Relaxed structures: In0.9375Ga0.0625As/InP0.8125Sb0.1875 on InAs(001)

Each layer is strained to the substrate's lattice, and an alloy is one quasirandom cell.

A superlattice of the two layers (As24GaIn47P20Sb4), relaxed in r2SCAN:
96
Lattice="8.6069 0 0 0 8.6069 0 0 0 35.8024" pbc="T T T"
In 0.005 0.015 0.725
In 0.005 4.288 0.725
In 4.298 0.145 0.791
In 4.298 4.159 0.791
As 2.135 0.044 2.291
As 6.472 0.035 2.27
As 2.135 4.259 2.291
As 6.472 4.269 2.27
In 6.447 6.455 3.748
In 6.485 2.152 3.83
In 2.161 6.455 3.756
In 2.123 2.152 3.876
As 4.327 2.152 5.346
As 4.308 6.455 5.283
As 8.603 6.455 5.27
As 8.584 2.152 5.402
In 4.33 4.329 6.841
In 4.33 8.581 6.841
In 8.582 4.348 6.854
In 8.582 8.562 6.854
As 2.155 4.31 8.324
As 2.155 8.601 8.324
As 6.453 4.409 8.419
As 6.453 8.501 8.419
In 2.152 2.152 9.832
In 6.456 2.152 9.834
In 2.154 6.455 9.837
Ga 6.453 6.455 9.838
As 0 2.152 11.348
As 4.305 2.152 11.345
As 4.405 6.455 11.25
As 8.506 6.455 11.255
In 4.328 4.333 12.82
In 8.584 4.33 12.828
In 4.328 8.577 12.82
In 8.584 8.581 12.828
As 2.157 4.335 14.32
As 2.157 8.575 14.32
As 6.451 4.315 14.372
As 6.451 8.595 14.372
In 2.172 2.152 15.81
In 6.435 2.152 15.868
In 2.152 6.455 15.888
In 6.454 6.455 15.908
As 0.015 2.152 17.32
As 4.288 2.152 17.391
As 0.005 6.455 17.422
As 4.297 6.455 17.422
In 0.006 0.047 18.886
In 4.298 0.008 18.928
In 0.006 4.257 18.886
In 4.298 4.296 18.928
P 2.134 0.034 20.334
P 6.473 0.036 20.322
P 2.134 4.269 20.334
P 6.473 4.267 20.322
In 2.037 6.455 21.686
In 6.569 6.455 21.677
In 2.16 2.152 21.817
In 6.446 2.152 21.811
P 8.605 2.152 23.211
P 8.604 6.455 23.207
P 4.305 2.152 23.283
Sb 4.306 6.455 23.27
In 8.605 0.006 24.628
In 8.605 4.297 24.628
In 4.304 0.123 24.845
In 4.304 4.18 24.845
P 2.074 0.02 26.154
P 6.531 0.02 26.156
P 2.074 4.283 26.154
P 6.531 4.283 26.156
In 1.996 2.152 27.594
In 6.61 2.152 27.595
In 2.016 6.455 27.565
In 6.59 6.455 27.566
P 0 6.455 29.148
Sb 4.303 6.455 29.148
P -0.001 2.152 29.157
Sb 4.303 2.152 29.152
In 8.606 0.017 30.587
In 8.606 4.287 30.587
In 4.304 4.306 30.877
In 4.304 8.604 30.877
P 2.066 0.02 32.146
P 6.54 0.019 32.15
P 2.066 4.283 32.146
P 6.54 4.284 32.15
In 1.985 6.455 33.521
In 6.62 6.455 33.529
In 2.104 2.152 33.614
In 6.502 2.152 33.618
P 4.302 2.152 35.006
Sb 4.298 6.455 35.043
P 0.002 2.152 35.093
P 0.004 6.455 35.118
